Relaxed structures: F-43m GaN(100) on Pm-3m RbCaF3(100)

2 cells of GaN(100) on 1 of RbCaF3(100), with [001] along [010]; the film is strained by −1.3% and −1.3% in the plane and +1.5% along its normal. The learned potential PET-MAD placed the film on the substrate, for up to three pairs of terminations. DFT then relaxed up to 6 Å on each side of the interface, with the rest of the substrate held and the rest of the film rigid, and the same atoms of each slab alone.

The interface (5 Ca, 15 F, 18 Ga, 18 N and 5 Rb atoms), relaxed in r2SCAN+rVV10:
61
Lattice="4.4376 0 0 0 4.4376 0 0 0 56" pbc="T T F"
F 2.217 2.223 7.585
Rb 4.436 4.436 7.804
F 2.213 0 9.825
Ca 2.214 2.217 9.787
F 4.434 2.214 9.821
F 2.22 2.222 12.02
Rb 4.432 4.434 12.051
F 2.219 0 14.235
F 0 2.219 14.235
Ca 2.219 2.219 14.235
Rb 0 0 16.454
F 2.219 2.219 16.454
F 2.219 0 18.673
F 0 2.219 18.673
Ca 2.219 2.219 18.673
Rb 0 0 20.892
F 2.219 2.219 20.892
F 2.219 0 23.111
F 0 2.219 23.111
Ca 2.219 2.219 23.111
Rb 4.41 0.028 25.094
F 2.275 2.164 25.346
F 1.641 0.071 27.302
F 4.367 2.798 27.303
Ca 2.346 2.093 27.688
Ga 0.387 4.052 28.787
N 3.64 0.799 29.5
N 1.508 2.931 29.676
Ga 0.351 1.84 30.74
Ga 2.599 4.088 30.74
N 1.476 0.745 31.882
N 3.694 2.963 31.882
Ga 2.58 1.859 33.016
Ga 0.37 4.069 33.016
N 3.695 0.745 34.15
N 1.475 2.964 34.158
Ga 0.366 1.854 35.288
Ga 2.585 4.073 35.288
N 1.475 0.745 36.429
N 3.694 2.964 36.429
Ga 2.585 1.854 37.57
Ga 0.366 4.073 37.57
N 3.694 0.745 38.71
N 1.475 2.964 38.71
Ga 0.366 1.854 39.851
Ga 2.585 4.073 39.851
N 1.475 0.745 40.991
N 3.694 2.964 40.991
Ga 2.585 1.854 42.132
Ga 0.366 4.073 42.132
N 3.694 0.745 43.272
N 1.475 2.964 43.272
Ga 0.365 1.855 44.405
Ga 2.585 4.074 44.406
N 1.472 0.747 45.54
N 3.696 2.962 45.542
Ga 2.583 1.853 46.684
Ga 0.365 4.075 46.685
N 3.759 0.811 47.836
N 1.408 2.897 47.834
Ga 2.584 4.071 48.414

The strained slab of F-43m GaN(100) alone (18 Ga and 18 N atoms), relaxed in r2SCAN+rVV10:
36
Lattice="4.4376 0 0 0 4.4376 0 0 0 33.6" pbc="T T F"
Ga 0.364 4.075 7.075
N 3.624 0.815 7.672
N 1.542 2.897 7.672
Ga 0.364 1.856 8.821
Ga 2.583 4.075 8.821
N 1.477 0.75 9.97
N 3.688 2.962 9.97
Ga 2.582 1.857 11.106
Ga 0.363 4.075 11.102
N 3.692 0.746 12.24
N 1.47 2.967 12.24
Ga 0.361 1.857 13.375
Ga 2.58 4.076 13.375
N 1.471 0.747 14.515
N 3.69 2.966 14.515
Ga 2.58 1.857 15.656
Ga 0.361 4.076 15.656
N 3.69 0.747 16.797
N 1.471 2.966 16.797
Ga 0.361 1.857 17.937
Ga 2.58 4.076 17.937
N 1.471 0.747 19.078
N 3.69 2.966 19.078
Ga 2.58 1.857 20.218
Ga 0.361 4.076 20.218
N 3.69 0.747 21.359
N 1.471 2.966 21.359
Ga 0.361 1.857 22.491
Ga 2.58 4.076 22.493
N 1.468 0.75 23.627
N 3.692 2.964 23.629
Ga 2.579 1.856 24.77
Ga 0.361 4.077 24.772
N 3.754 0.813 25.922
N 1.403 2.899 25.921
Ga 2.579 4.074 26.501

The interface (5 Ca, 15 F, 18 Ga, 18 N and 5 Rb atoms), relaxed in r2SCAN+rVV10:
61
Lattice="4.4376 0 0 0 4.4376 0 0 0 56" pbc="T T F"
Ca 2.216 2.218 7.332
F 4.434 2.216 7.327
F 2.211 4.437 7.323
Rb 4.434 0 9.47
F 2.22 2.219 9.491
F 2.219 0 11.713
F 0 2.219 11.713
Ca 2.219 2.219 11.713
Rb 0 0 13.932
F 2.219 2.219 13.932
F 2.219 0 16.151
F 0 2.219 16.151
Ca 2.219 2.219 16.151
Rb 0 0 18.369
F 2.219 2.219 18.369
F 2.219 0 20.588
F 0 2.219 20.588
Ca 2.219 2.219 20.588
Rb 0.003 0.005 22.81
F 2.228 2.22 22.801
F 2.235 0.007 25.007
F 0.014 2.225 25.007
Ca 2.234 2.226 25.002
Rb 0.048 0.038 27.308
F 2.216 2.205 27.251
Ga 2.313 2.301 29.193
N 3.518 1.155 29.843
N 1.167 3.506 29.843
Ga 2.344 0.106 31.006
Ga 0.118 2.331 31.006
N 1.234 1.222 32.146
N 3.452 3.439 32.152
Ga 0.125 0.113 33.282
Ga 2.342 2.329 33.286
N 3.453 1.22 34.421
N 1.233 3.44 34.42
Ga 2.343 0.112 35.556
Ga 0.124 2.33 35.556
N 1.234 1.221 36.697
N 3.453 3.44 36.697
Ga 0.124 0.112 37.837
Ga 2.343 2.33 37.837
N 3.453 1.221 38.978
N 1.234 3.44 38.978
Ga 2.343 0.112 40.118
Ga 0.124 2.33 40.118
N 1.234 1.221 41.259
N 3.453 3.44 41.259
Ga 0.124 0.112 42.4
Ga 2.343 2.33 42.4
N 3.453 1.221 43.54
N 1.234 3.44 43.54
Ga 2.343 0.112 44.673
Ga 0.125 2.331 44.674
N 1.236 1.219 45.81
N 3.449 3.442 45.808
Ga 0.123 0.111 46.951
Ga 2.343 2.332 46.953
N 3.385 1.154 48.102
N 1.299 3.506 48.103
Ga 0.124 2.329 48.682
